Relaxed structures: P-4m2 AlInP2(100) [zincblende (110)] on R-3c Al2O3(0001)

4 cells of AlInP2(100) on 5 of Al2O3(0001), with [010] along [10-10]; the film is strained by +4.4% and +2.8% in the plane and −2.2% along its normal. The learned potential PET-MAD placed the film on the substrate, for up to three pairs of terminations. DFT then relaxed up to 6 Å on each side of the interface, with the rest of the substrate held and the rest of the film rigid, and the same atoms of each slab alone.

The interface (100 Al, 20 In, 120 O and 40 P atoms), relaxed in r2SCAN+rVV10:
280
Lattice="0 8.2256 0 -11.8726 -4.1128 0 0 0 50.4" pbc="T T F"
Al -7.123 -1.37 7.521
Al -9.498 2.742 7.521
Al -4.748 2.742 7.521
Al 0.001 2.742 7.521
Al -2.374 6.855 7.521
O -11.069 -2.845 7.714
O -8.802 -1.332 7.713
O -4.053 -1.332 7.713
O -10.998 0.062 7.713
O -6.249 0.062 7.713
O -1.5 0.062 7.713
O -8.694 1.268 7.714
O -3.945 1.268 7.714
O -11.176 2.781 7.713
O -6.427 2.781 7.713
O -1.678 2.781 7.713
O -8.623 4.175 7.713
O -3.874 4.175 7.713
O -6.32 5.381 7.714
O -1.571 5.381 7.714
Al -9.498 -2.743 8.596
Al -7.123 1.37 8.596
Al -2.374 1.37 8.596
Al -4.749 5.483 8.596
Al 0 5.483 8.596
Al -9.498 0 8.86
Al -4.749 0 8.86
Al 0 0 8.86
Al -7.123 4.112 8.86
Al -2.374 4.112 8.86
O -8.02 -2.742 9.861
O -10.239 -1.463 9.86
O -5.489 -1.463 9.86
O -7.861 0.089 9.86
O -3.112 0.089 9.86
O -10.395 1.371 9.861
O -5.646 1.371 9.861
O -0.896 1.371 9.861
O -7.864 2.649 9.86
O -3.115 2.649 9.86
O -10.235 4.202 9.86
O -5.486 4.202 9.86
O -0.737 4.202 9.86
O -3.271 5.484 9.861
O -0.74 6.762 9.86
Al -7.123 -1.372 10.735
Al -9.498 2.741 10.735
Al -4.749 2.741 10.735
Al 0 2.741 10.735
Al -2.374 6.854 10.735
Al -9.498 -2.742 11.192
Al -7.124 1.371 11.192
Al -2.375 1.371 11.192
Al -4.749 5.484 11.192
Al 0 5.484 11.192
O -11.145 -2.631 12.037
O -8.578 -1.371 12.037
O -11.145 -0.111 12.037
O -6.396 -0.111 12.037
O -1.647 -0.111 12.037
O -8.771 1.482 12.037
O -4.022 1.482 12.037
O -10.953 2.742 12.037
O -6.203 2.742 12.037
O -1.454 2.742 12.037
O -8.771 4.001 12.037
O -4.022 4.001 12.037
O -6.396 5.595 12.037
O -1.647 5.595 12.037
O -3.829 6.855 12.037
Al -9.498 0 12.876
Al -4.749 0 12.876
Al 0 0 12.876
Al -7.124 4.113 12.876
Al -2.374 4.113 12.876
Al -7.124 -1.371 13.358
Al -9.498 2.742 13.358
Al -4.749 2.742 13.358
Al 0 2.742 13.358
Al -2.374 6.855 13.358
O -10.225 -1.259 14.196
O -5.476 -1.259 14.196
O -8.044 0 14.196
O -3.295 0 14.196
O -10.225 1.26 14.196
O -5.476 1.26 14.196
O -0.727 1.259 14.196
O -7.851 2.853 14.196
O -3.102 2.853 14.196
O -10.418 4.113 14.196
O -5.669 4.113 14.196
O -0.92 4.113 14.196
O -7.851 5.372 14.196
O -3.102 5.372 14.196
O -0.727 6.966 14.196
Al -9.498 -2.742 15.034
Al -7.124 1.371 15.034
Al -2.374 1.371 15.034
Al -4.749 5.484 15.034
Al 0 5.484 15.034
Al -9.498 0 15.517
Al -4.749 0 15.517
Al 0 0 15.517
Al -7.124 4.113 15.517
Al -2.374 4.113 15.517
O -10.953 -2.742 16.355
O -8.771 -1.482 16.355
O -11.145 0.111 16.355
O -6.396 0.111 16.355
O -1.647 0.111 16.355
O -8.578 1.371 16.355
O -3.829 1.371 16.355
O -11.145 2.631 16.355
O -6.396 2.63 16.355
O -1.647 2.631 16.355
O -8.771 4.224 16.355
O -4.022 4.224 16.355
O -6.203 5.484 16.355
O -1.454 5.484 16.355
O -4.022 6.743 16.355
Al -7.124 -1.371 17.193
Al -9.498 2.742 17.193
Al -4.749 2.742 17.193
Al 0 2.742 17.193
Al -2.374 6.855 17.193
Al -9.498 -2.742 17.676
Al -7.124 1.371 17.676
Al -2.374 1.371 17.676
Al -4.749 5.484 17.676
Al 0 5.484 17.676
O -7.851 -2.631 18.514
O -10.418 -1.371 18.514
O -5.669 -1.371 18.514
O -7.851 -0.111 18.514
O -3.102 -0.111 18.514
O -10.225 1.482 18.514
O -5.476 1.482 18.514
O -0.727 1.482 18.514
O -8.044 2.742 18.514
O -3.295 2.742 18.514
O -10.225 4.001 18.514
O -5.476 4.001 18.514
O -0.727 4.001 18.514
O -3.102 5.595 18.514
O -0.92 6.855 18.514
Al -7.155 4.168 19.31
Al -9.5 -0.007 19.381
Al -4.766 -0.028 19.374
Al -0.005 -0.002 19.357
Al -2.333 4.106 19.351
Al -9.496 2.744 19.832
Al -4.718 2.732 19.763
Al -2.38 6.882 19.826
Al -11.866 -1.407 19.861
Al -7.137 -1.376 19.873
O -1.459 0.016 20.623
O -11.115 2.797 20.644
O -8.53 4.104 20.613
O -1.72 5.349 20.601
O -11.083 -2.883 20.678
O -8.785 -1.287 20.686
O -4.03 -1.256 20.654
O -10.962 0.037 20.715
O -6.212 0.033 20.688
O -8.819 1.253 20.686
O -1.654 2.833 20.663
O -6.346 5.325 20.674
O -4.045 1.332 20.821
O -3.944 4.053 20.823
O -6.15 2.751 20.936
Al -0.136 5.479 21.465
Al -7.223 1.3 21.619
Al -9.504 -2.756 21.733
Al -2.304 1.317 21.749
Al -4.705 5.548 21.706
Al -7.146 4.122 21.931
Al -4.701 -0.06 22.028
Al -11.779 4.05 21.952
Al -2.358 4.103 22.021
Al -9.552 -0.015 22.057
Al -4.753 2.709 22.422
O -7.853 2.649 22.601
O -0.683 6.729 22.601
O -5.529 -1.447 22.749
O -0.712 4.227 22.717
O -10.265 -1.435 22.845
O -3.115 0.008 22.82
O -7.925 0.087 22.766
O -0.801 1.243 22.77
O -3.066 2.676 22.831
O -7.995 5.41 22.782
O -3.207 5.473 22.835
O -10.22 4.088 22.889
O -5.563 4.191 23.092
O -5.505 1.239 23.157
Al -7.2 -1.379 23.31
Al -0.086 2.708 23.309
Al -2.233 6.843 23.37
O -10.228 1.286 23.611
Al -9.235 2.8 23.607
Al -5.878 4.662 24.944
Al -5.948 0.945 24.962
Al -11.281 0.987 25.087
P -7.419 2.852 25.319
P -1.023 6.923 25.401
P -6.731 -1.32 25.509
P -0.531 2.935 25.556
Al -11.734 -3.388 25.75
P -4.311 0.861 26.903
P -4.316 4.797 26.907
In -2.675 2.846 27.045
In -8.636 -1.249 27.183
P -10.124 0.832 27.198
In -2.857 6.932 27.16
P -10.067 -3.387 27.346
In -8.569 2.789 27.494
Al -5.579 0.773 29.038
Al -5.595 4.899 29.039
P -6.935 -1.272 29.115
Al -11.612 0.774 29.094
P -1.079 2.837 29.083
P -1.104 6.944 29.09
Al -11.64 -3.328 29.168
P -6.826 2.833 29.259
P -10.189 -3.333 31.069
In -8.616 -1.28 31.07
P -10.189 0.78 31.069
P -4.253 0.78 31.069
In -8.616 2.833 31.07
In -2.68 2.833 31.07
P -4.253 4.893 31.069
In -2.68 6.946 31.07
Al -11.58 -3.341 33.026
P -6.961 -1.287 33.026
Al -11.58 0.772 33.026
Al -5.643 0.772 33.026
P -6.961 2.826 33.026
P -1.025 2.826 33.026
Al -5.643 4.885 33.026
P -1.025 6.939 33.026
P -10.189 -3.333 34.982
In -8.616 -1.28 34.983
P -10.189 0.78 34.982
P -4.253 0.78 34.982
In -8.616 2.833 34.983
In -2.68 2.833 34.983
P -4.253 4.893 34.982
In -2.68 6.946 34.983
Al -11.58 -3.341 36.939
P -6.961 -1.287 36.939
Al -11.58 0.772 36.939
Al -5.643 0.772 36.939
P -6.961 2.826 36.939
P -1.025 2.826 36.939
Al -5.643 4.885 36.939
P -1.025 6.939 36.939
P -10.218 -3.339 38.903
In -8.627 -1.283 38.867
P -10.218 0.774 38.903
P -4.282 0.774 38.903
In -8.627 2.83 38.867
In -2.691 2.83 38.867
P -4.282 4.887 38.903
In -2.691 6.943 38.867
Al -11.604 -3.341 40.904
P -6.98 -1.285 40.888
Al -11.604 0.772 40.904
Al -5.668 0.772 40.904
P -6.98 2.828 40.888
P -1.044 2.828 40.888
Al -5.668 4.885 40.904
P -1.044 6.941 40.888
In -9.041 -1.285 42.348
In -9.041 2.828 42.348
In -3.105 2.828 42.348
In -3.105 6.941 42.348
P -10.344 -3.342 42.912
P -10.344 0.771 42.912
P -4.407 0.771 42.912
P -4.407 4.883 42.912

The strained slab of P-4m2 AlInP2(100) [zincblende (110)] alone (20 Al, 20 In and 40 P atoms), relaxed in r2SCAN+rVV10:
80
Lattice="0 8.2256 0 -11.8726 -4.1128 0 0 0 32" pbc="T T F"
P -7.047 -1.275 7.034
P -7.047 2.838 7.034
P -1.11 2.838 7.034
P -1.11 6.951 7.034
Al -6.033 0.782 7.684
Al -0.097 0.782 7.684
Al -6.033 4.895 7.684
Al -0.096 4.895 7.683
In -8.617 -1.275 9.071
In -8.617 2.838 9.071
In -2.68 2.838 9.071
In -2.681 6.951 9.071
P -10.172 -3.332 9.207
P -10.172 0.781 9.207
P -4.236 0.781 9.207
P -4.236 4.894 9.207
P -7.001 -1.276 11.111
P -7 2.837 11.111
P -1.064 2.837 11.111
P -1.064 6.95 11.111
Al -11.599 -3.332 11.161
Al -11.599 0.781 11.161
Al -5.663 0.781 11.161
Al -5.663 4.894 11.161
P -10.197 -3.332 13.097
In -8.625 -1.279 13.098
P -10.197 0.78 13.097
P -4.261 0.78 13.097
In -8.625 2.834 13.098
In -2.688 2.834 13.098
P -4.261 4.893 13.097
In -2.688 6.947 13.098
Al -11.588 -3.34 15.054
P -6.97 -1.287 15.054
Al -11.588 0.773 15.054
Al -5.652 0.772 15.054
P -6.97 2.826 15.054
P -1.033 2.826 15.054
Al -5.652 4.885 15.054
P -1.033 6.939 15.054
P -10.197 -3.332 17.01
In -8.625 -1.279 17.011
P -10.197 0.78 17.01
P -4.261 0.78 17.01
In -8.625 2.834 17.011
In -2.688 2.834 17.011
P -4.261 4.893 17.01
In -2.688 6.947 17.011
Al -11.588 -3.34 18.967
P -6.97 -1.287 18.967
Al -11.588 0.773 18.967
Al -5.652 0.772 18.967
P -6.97 2.826 18.967
P -1.033 2.826 18.967
Al -5.652 4.885 18.967
P -1.033 6.939 18.967
P -10.226 -3.338 20.931
In -8.636 -1.282 20.895
P -10.226 0.775 20.931
P -4.29 0.775 20.931
In -8.636 2.831 20.895
In -2.699 2.831 20.895
P -4.29 4.887 20.931
In -2.699 6.943 20.895
Al -11.613 -3.34 22.932
P -6.989 -1.284 22.916
Al -11.613 0.772 22.932
Al -5.676 0.772 22.932
P -6.989 2.829 22.916
P -1.052 2.829 22.916
Al -5.676 4.885 22.932
P -1.052 6.941 22.916
In -9.049 -1.284 24.376
In -9.049 2.829 24.376
In -3.113 2.829 24.376
In -3.113 6.941 24.376
P -10.352 -3.342 24.94
P -10.352 0.771 24.94
P -4.416 0.771 24.94
P -4.416 4.884 24.94

The interface (100 Al, 20 In, 120 O and 40 P atoms), relaxed in r2SCAN+rVV10:
280
Lattice="0 8.2256 0 -11.8726 -4.1128 0 0 0 50.4" pbc="T T F"
Al -7.123 -1.37 7.434
Al -9.498 2.742 7.434
Al -4.748 2.742 7.434
Al 0.001 2.742 7.434
Al -2.374 6.855 7.434
O -11.069 -2.845 7.627
O -8.802 -1.332 7.626
O -4.053 -1.332 7.626
O -10.998 0.062 7.627
O -6.249 0.062 7.627
O -1.5 0.062 7.627
O -8.694 1.268 7.627
O -3.945 1.268 7.627
O -11.176 2.781 7.626
O -6.427 2.781 7.626
O -1.678 2.781 7.626
O -8.623 4.175 7.627
O -3.874 4.175 7.627
O -6.32 5.381 7.627
O -1.571 5.381 7.627
Al -9.498 -2.743 8.509
Al -7.123 1.37 8.509
Al -2.374 1.37 8.509
Al -4.749 5.483 8.509
Al 0 5.483 8.509
Al -9.498 0 8.773
Al -4.749 0 8.773
Al 0 0 8.773
Al -7.123 4.112 8.773
Al -2.374 4.112 8.773
O -8.02 -2.742 9.774
O -10.239 -1.463 9.773
O -5.489 -1.463 9.773
O -7.861 0.089 9.773
O -3.112 0.089 9.773
O -10.395 1.371 9.774
O -5.646 1.371 9.774
O -0.896 1.371 9.774
O -7.864 2.649 9.773
O -3.115 2.649 9.773
O -10.235 4.202 9.773
O -5.486 4.202 9.773
O -0.737 4.202 9.773
O -3.271 5.484 9.774
O -0.74 6.762 9.773
Al -7.123 -1.372 10.648
Al -9.498 2.741 10.648
Al -4.749 2.741 10.648
Al 0 2.741 10.648
Al -2.374 6.854 10.648
Al -9.498 -2.742 11.105
Al -7.124 1.371 11.105
Al -2.375 1.371 11.105
Al -4.749 5.484 11.105
Al 0 5.484 11.105
O -11.145 -2.631 11.95
O -8.578 -1.371 11.95
O -11.145 -0.111 11.95
O -6.396 -0.111 11.95
O -1.647 -0.111 11.95
O -8.771 1.482 11.95
O -4.022 1.482 11.95
O -10.953 2.742 11.95
O -6.203 2.742 11.95
O -1.454 2.742 11.95
O -8.771 4.001 11.95
O -4.022 4.001 11.95
O -6.396 5.595 11.95
O -1.647 5.595 11.95
O -3.829 6.855 11.95
Al -9.498 0 12.788
Al -4.749 0 12.788
Al 0 0 12.788
Al -7.124 4.113 12.788
Al -2.374 4.113 12.788
Al -7.124 -1.371 13.271
Al -9.498 2.742 13.271
Al -4.749 2.742 13.271
Al 0 2.742 13.271
Al -2.374 6.855 13.271
O -10.225 -1.259 14.109
O -5.476 -1.259 14.109
O -8.044 0 14.109
O -3.295 0 14.109
O -10.225 1.26 14.109
O -5.476 1.26 14.109
O -0.727 1.259 14.109
O -7.851 2.853 14.109
O -3.102 2.853 14.109
O -10.418 4.113 14.109
O -5.669 4.113 14.109
O -0.92 4.113 14.109
O -7.851 5.372 14.109
O -3.102 5.372 14.109
O -0.727 6.966 14.109
Al -9.498 -2.742 14.947
Al -7.124 1.371 14.947
Al -2.374 1.371 14.947
Al -4.749 5.484 14.947
Al 0 5.484 14.947
Al -9.498 0 15.43
Al -4.749 0 15.43
Al 0 0 15.43
Al -7.124 4.113 15.43
Al -2.374 4.113 15.43
O -10.953 -2.742 16.268
O -8.771 -1.482 16.268
O -11.145 0.111 16.268
O -6.396 0.111 16.268
O -1.647 0.111 16.268
O -8.578 1.371 16.268
O -3.829 1.371 16.268
O -11.145 2.631 16.268
O -6.396 2.63 16.268
O -1.647 2.631 16.268
O -8.771 4.224 16.268
O -4.022 4.224 16.268
O -6.203 5.484 16.268
O -1.454 5.484 16.268
O -4.022 6.743 16.268
Al -7.124 -1.371 17.106
Al -9.498 2.742 17.106
Al -4.749 2.742 17.106
Al 0 2.742 17.106
Al -2.374 6.855 17.106
Al -9.498 -2.742 17.588
Al -7.124 1.371 17.588
Al -2.374 1.371 17.588
Al -4.749 5.484 17.588
Al 0 5.484 17.588
O -7.851 -2.631 18.427
O -10.418 -1.371 18.427
O -5.669 -1.371 18.427
O -7.851 -0.111 18.427
O -3.102 -0.111 18.427
O -10.225 1.482 18.427
O -5.476 1.482 18.427
O -0.727 1.482 18.427
O -8.044 2.742 18.427
O -3.295 2.742 18.427
O -10.225 4.001 18.427
O -5.476 4.001 18.427
O -0.727 4.001 18.427
O -3.102 5.595 18.427
O -0.92 6.855 18.427
Al -9.523 0.038 19.247
Al -4.707 -0.004 19.273
Al -0.001 0 19.301
Al -7.145 4.083 19.28
Al -2.379 4.113 19.267
Al -7.109 -1.374 19.635
Al -4.755 2.76 19.749
Al -11.866 -1.371 19.752
Al -9.522 2.741 19.777
Al -2.365 6.835 19.772
O -4.071 1.244 20.544
O -11.169 -2.854 20.605
O -4.021 -1.276 20.585
O -10.938 0.009 20.553
O -1.472 0.038 20.631
O -8.742 1.245 20.586
O -11.168 2.834 20.611
O -1.613 2.813 20.593
O -6.413 2.853 20.581
O -8.587 4.128 20.593
O -3.838 4.129 20.55
O -1.599 5.354 20.611
O -8.596 -1.327 20.725
O -6.316 -0.065 20.712
O -6.423 5.469 20.706
Al -2.46 1.378 21.472
Al -9.551 -2.806 21.574
Al -7.122 1.422 21.643
Al -0.016 5.502 21.648
Al -4.7 5.443 21.656
Al -9.521 0.031 21.836
Al -4.74 0.008 21.921
Al -7.113 4.052 21.917
Al -2.315 4.064 21.859
Al -0.055 0.016 21.967
Al -7.104 -1.392 22.21
O -10.197 -1.433 22.546
O -3.086 2.651 22.576
O -5.446 -1.425 22.73
O -3.121 0.128 22.673
O -10.391 1.3 22.718
O -5.611 1.357 22.75
O -7.916 2.679 22.731
O -5.533 4.145 22.738
O -10.303 4.198 22.708
O -3.204 5.355 22.708
O -7.924 0.073 22.838
O -0.795 6.814 22.787
O -0.788 4.138 22.893
O -7.949 5.401 22.861
O -0.772 1.325 23.169
Al -2.5 6.832 23.21
Al -9.599 2.732 23.257
Al -4.671 2.739 23.267
Al -11.653 -1.325 23.413
In -8.135 0.564 25.056
In -1.865 0.925 25.101
In -8.267 5.067 25.067
P -9.937 -1.249 25.318
P -3.61 2.753 25.389
P -9.303 2.788 25.533
In -2.047 4.709 25.455
P -3.108 6.963 25.49
P -6.324 0.68 26.931
P -6.339 4.94 26.89
Al -4.919 -1.303 27.048
P -0.319 0.797 27.159
Al -10.924 2.827 27.22
Al -5.095 2.811 27.173
P -0.294 4.832 27.246
Al -10.891 -1.314 27.407
In -7.923 0.764 29.017
In -7.9 4.862 29.004
In -2.068 0.745 29.055
P -9.506 2.82 29.142
P -3.664 2.812 29.107
In -2.094 4.888 29.11
P -3.654 6.933 29.098
P -9.434 -1.306 29.226
Al -10.955 -1.296 31.051
Al -5.019 -1.296 31.051
P -6.337 0.757 31.05
P -0.401 0.757 31.05
Al -10.955 2.816 31.051
Al -5.019 2.816 31.051
P -6.337 4.87 31.05
P -0.401 4.87 31.05
P -9.565 -1.288 33.007
In -7.992 0.765 33.008
In -2.056 0.765 33.008
P -9.565 2.824 33.007
P -3.628 2.824 33.007
In -7.992 4.878 33.008
In -2.056 4.878 33.008
P -3.628 6.937 33.007
Al -10.955 -1.296 34.964
Al -5.019 -1.296 34.964
P -6.337 0.757 34.963
P -0.401 0.757 34.963
Al -10.955 2.816 34.964
Al -5.019 2.816 34.964
P -6.337 4.87 34.963
P -0.401 4.87 34.963
P -9.565 -1.288 36.92
In -7.992 0.765 36.921
In -2.056 0.765 36.921
P -9.565 2.824 36.92
P -3.628 2.824 36.92
In -7.992 4.878 36.921
In -2.056 4.878 36.921
P -3.628 6.937 36.92
Al -10.972 -1.285 38.853
Al -5.035 -1.285 38.853
P -6.366 0.771 38.903
P -0.43 0.771 38.903
Al -10.972 2.828 38.853
Al -5.035 2.828 38.853
P -6.366 4.884 38.903
P -0.43 4.884 38.903
P -9.542 -1.287 40.801
P -9.542 2.826 40.801
P -3.606 2.826 40.801
P -3.606 6.939 40.801
In -7.99 0.769 40.933
In -2.053 0.769 40.933
In -7.99 4.882 40.933
In -2.053 4.882 40.933
Al -11.328 -1.284 42.334
Al -5.391 -1.284 42.334
Al -11.328 2.829 42.334
Al -5.391 2.829 42.334
P -6.417 0.769 42.963
P -0.48 0.769 42.963
P -6.417 4.882 42.963
P -0.48 4.882 42.963

The strained slab of P-4m2 AlInP2(100) [zincblende (110)] alone (20 Al, 20 In and 40 P atoms), relaxed in r2SCAN+rVV10:
80
Lattice="0 8.2256 0 -11.8726 -4.1128 0 0 0 32" pbc="T T F"
P -9.711 -1.297 7.053
P -3.774 -1.298 7.053
P -9.71 2.815 7.054
P -3.774 2.815 7.053
In -8.401 0.759 7.61
In -2.465 0.759 7.61
In -8.401 4.872 7.61
In -2.465 4.871 7.61
Al -10.959 -1.297 9.062
Al -5.023 -1.297 9.062
P -6.347 0.759 9.079
P -0.41 0.759 9.079
Al -10.96 2.816 9.063
Al -5.023 2.815 9.062
P -6.347 4.872 9.08
P -0.41 4.872 9.079
P -9.589 -1.296 11.072
In -8.004 0.76 11.089
In -2.067 0.76 11.089
P -9.589 2.816 11.072
P -3.652 2.816 11.072
In -8.004 4.873 11.089
In -2.067 4.873 11.088
P -3.652 6.929 11.072
Al -10.96 -1.297 13.033
Al -5.023 -1.297 13.033
P -6.341 0.757 13.033
P -0.405 0.757 13.033
Al -10.96 2.816 13.033
Al -5.023 2.816 13.033
P -6.341 4.87 13.033
P -0.405 4.87 13.033
P -9.569 -1.289 14.989
In -7.997 0.764 14.99
In -2.06 0.764 14.99
P -9.569 2.824 14.989
P -3.633 2.824 14.989
In -7.997 4.877 14.99
In -2.06 4.877 14.99
P -3.633 6.937 14.989
Al -10.96 -1.297 16.946
Al -5.023 -1.297 16.946
P -6.341 0.757 16.946
P -0.405 0.757 16.946
Al -10.96 2.816 16.946
Al -5.023 2.816 16.946
P -6.341 4.87 16.946
P -0.405 4.87 16.946
P -9.569 -1.289 18.902
In -7.997 0.764 18.903
In -2.06 0.764 18.903
P -9.569 2.824 18.902
P -3.633 2.824 18.902
In -7.997 4.877 18.903
In -2.06 4.877 18.903
P -3.633 6.937 18.902
Al -10.976 -1.285 20.836
Al -5.04 -1.285 20.836
Al -10.976 2.828 20.836
Al -5.04 2.828 20.836
P -6.371 0.771 20.886
P -0.434 0.771 20.886
P -6.371 4.884 20.886
P -0.434 4.884 20.886
P -9.547 -1.287 22.783
P -9.547 2.825 22.783
P -3.61 2.825 22.783
P -3.61 6.938 22.783
In -7.994 0.769 22.916
In -2.058 0.768 22.916
In -7.994 4.881 22.916
In -2.058 4.881 22.916
Al -11.332 -1.284 24.317
Al -5.396 -1.284 24.317
Al -11.332 2.829 24.317
Al -5.396 2.829 24.317
P -6.421 0.768 24.945
P -0.485 0.768 24.945
P -6.421 4.881 24.945
P -0.485 4.881 24.945
